Relaxed structures: P4/mmm TlAlF4(001) on Fm-3m SrO(100)

2 cells of TlAlF4(001) on 2 of SrO(100), with [1-10] along [001]; the film is strained by +0.5% and +0.5% in the plane and −0.2% along its normal. The learned potential PET-MAD placed the film on the substrate, for up to three pairs of terminations. DFT then relaxed up to 6 Å on each side of the interface, with the rest of the substrate held and the rest of the film rigid, and the same atoms of each slab alone.

The interface (6 Al, 24 F, 14 O, 14 Sr and 6 Tl atoms), relaxed in r2SCAN+rVV10:
64
Lattice="3.6408 3.6408 0 -3.6408 3.6408 0 0 0 50.4" pbc="T T F"
Sr 0 0 7.516
Sr 0 3.641 7.516
O -1.822 5.457 7.586
O 1.819 5.457 7.586
O -0.001 0.001 10.067
Sr -1.82 1.822 10.066
Sr 1.821 1.822 10.066
O -0.001 3.642 10.067
Sr 0 0 12.647
O -1.82 1.82 12.647
O 1.82 1.82 12.647
Sr 0 3.641 12.647
O 0 0 15.222
Sr -1.82 1.82 15.222
Sr 1.82 1.82 15.222
O 0 3.641 15.222
Sr 0 0 17.796
O -1.82 1.82 17.796
O 1.82 1.82 17.796
Sr 0 3.641 17.796
Sr 1.816 1.818 20.346
O -0.002 3.64 20.394
O 3.638 3.638 20.394
Sr 1.819 5.459 20.369
O -1.819 1.818 22.818
O -1.813 5.46 22.833
Sr -0.007 3.643 22.94
Sr -0.01 7.27 22.939
Tl 1.696 1.791 25.364
F 3.537 3.539 25.976
F -0.091 3.681 25.974
F -0.28 1.789 27.695
F 1.711 3.438 27.785
Al -0.109 3.609 27.755
Al 3.532 3.609 27.757
F -1.929 3.779 27.774
F 0.053 5.429 27.838
F -0.12 3.551 29.52
F 3.531 3.67 29.522
Tl 1.703 1.786 30.869
Tl 1.703 5.427 30.869
F -0.118 3.606 32.226
F 3.523 3.606 32.226
F -0.118 1.786 33.995
F -1.938 3.606 33.995
Al -0.118 3.606 33.995
F 1.703 3.606 33.995
Al 3.523 3.606 33.995
F -0.118 5.427 33.995
F -0.118 3.606 35.764
F 3.523 3.606 35.764
Tl 1.703 1.786 37.121
Tl 1.703 5.427 37.121
F -0.106 3.61 38.483
F 3.522 3.61 38.481
F 0.151 1.787 40.23
F -1.933 3.313 40.237
Al -0.113 3.607 40.247
Al 3.527 3.607 40.245
F -0.38 5.427 40.23
F 1.706 3.895 40.252
F -0.121 3.61 42.008
F 3.531 3.608 42.007
Tl 1.698 5.422 42.878

The strained slab of P4/mmm TlAlF4(001) alone (6 Al, 24 F and 6 Tl atoms), relaxed in r2SCAN+rVV10:
36
Lattice="3.6408 3.6408 0 -3.6408 3.6408 0 0 0 32" pbc="T T F"
Tl 1.704 1.786 7.158
F -0.14 3.577 7.995
F 3.526 3.628 7.995
F 1.696 3.3 9.737
F 0.141 5.421 9.742
F -0.391 1.78 9.8
Al -0.124 3.6 9.752
Al 3.517 3.601 9.752
F -1.944 3.899 9.768
F -0.108 3.622 11.516
F 3.508 3.575 11.516
Tl 1.696 1.777 12.871
Tl 1.696 5.418 12.871
F -0.124 3.597 14.228
F 3.516 3.597 14.228
F -0.124 1.777 15.998
F -1.945 3.597 15.998
Al -0.124 3.597 15.998
F 1.696 3.597 15.998
Al 3.516 3.597 15.998
F -0.124 5.418 15.998
F -0.124 3.597 17.767
F 3.516 3.597 17.767
Tl 1.696 1.777 19.124
Tl 1.696 5.418 19.124
F -0.113 3.601 20.486
F 3.515 3.601 20.484
F 0.144 1.778 22.233
F -1.94 3.304 22.239
Al -0.12 3.598 22.25
Al 3.52 3.598 22.248
F -0.387 5.418 22.233
F 1.699 3.886 22.254
F -0.128 3.601 24.01
F 3.524 3.598 24.009
Tl 1.691 5.413 24.881
